Relaxed point defects in SrBiO3 (P21/c)

Each is one defect in a periodic cell, named by the atoms that it adds and removes. Nearby atoms may have rearranged, and its site needn't be the most stable one. Unless it was free, the lattice is the bulk crystal's, which may come from another functional.

One interstitial C atom (Bi16CO48Sr16), relaxed in r2SCAN with the lattice free:
81
Lattice="-12.1697 0.1938 -0.0332 -5.952 -6.122 8.5039 -6.1518 6.2218 8.4366" pbc="T T T"
O -5.294 0.324 1.924
Sr -9.052 -0.265 1.983
O -11.491 0.58 2.019
Sr -2.881 -0.382 2.133
O -7.822 1.306 3.305
O -14.051 1.643 3.567
O -7.328 -1.825 3.844
O -13.108 -1.429 3.789
Bi -5.967 0.052 4.149
Bi -9.092 -2.931 4.231
Bi -12.018 0.242 4.208
O -4.176 -1.179 4.489
O -10.129 -1.018 4.575
Bi -8.587 2.726 4.579
O -4.668 1.837 4.749
O -14.602 3.009 6.151
O -8.557 -3.005 6.318
Sr -6.018 -2.851 6.311
Sr -12.142 -2.641 6.272
Sr -15.318 0.431 6.272
O -7.799 2.086 6.36
Sr -5.736 3.394 6.429
O -14.614 -3.037 6.538
O -6.382 -0.388 6.491
O -12.84 -0.169 6.471
Sr -8.876 -0.2 6.643
Sr -12.213 3.379 6.683
O -10.746 1.564 7.713
O -10.574 5.099 7.747
O -10.962 -4.318 7.827
O -17.089 -4.162 7.958
O -16.905 1.841 7.996
O -10.58 -1.381 8.054
O -16.401 -1.053 8.11
O -16.546 5.262 8.075
Bi -12.13 0.095 8.438
Bi -8.961 3.003 8.395
Bi -15.137 3.274 8.424
Bi -12.205 6.253 8.376
Bi -18.317 6.387 8.432
Bi -15.208 -2.839 8.522
Bi -18.175 0.206 8.479
Bi -9.235 -3.091 8.551
O -7.716 -5.017 8.849
O -13.695 -4.924 8.825
O -13.696 1.578 8.818
O -7.393 -1.575 8.874
O -7.168 4.401 9.006
O -13.231 4.459 8.964
O -13.447 -1.442 9.125
O -7.75 1.314 9.063
Sr -12.226 -3.307 10.448
Sr -18.533 -3.133 10.448
O -11.502 0.404 10.409
O -9.703 3.281 10.421
Sr -15.17 0.24 10.461
O -17.661 0.492 10.47
Sr -9.055 -0.169 10.635
O -15.798 3.4 10.6
O -9.847 -2.711 10.737
Sr -12.198 2.865 10.716
Sr -18.306 2.991 10.679
O -16.263 -2.08 10.958
O -19.761 -1.469 11.996
C -16.495 -1.818 12.191
O -20.034 1.424 12.388
O -14.094 1.541 12.359
O -12.911 -2.212 12.6
Bi -9.053 -3.017 12.689
Bi -9.19 3.149 12.681
O -17.371 -2.497 12.828
O -15.814 -0.886 12.767
Bi -12.078 -0.061 12.763
Bi -18.437 0.17 12.785
O -17.02 2.229 13.041
O -10.938 1.909 13.111
O -10.211 -1.202 13.289
Sr -15.185 0.564 14.768
O -19.005 -0.223 14.914
O -12.739 -0.233 14.927
Sr -21.343 0.643 14.876
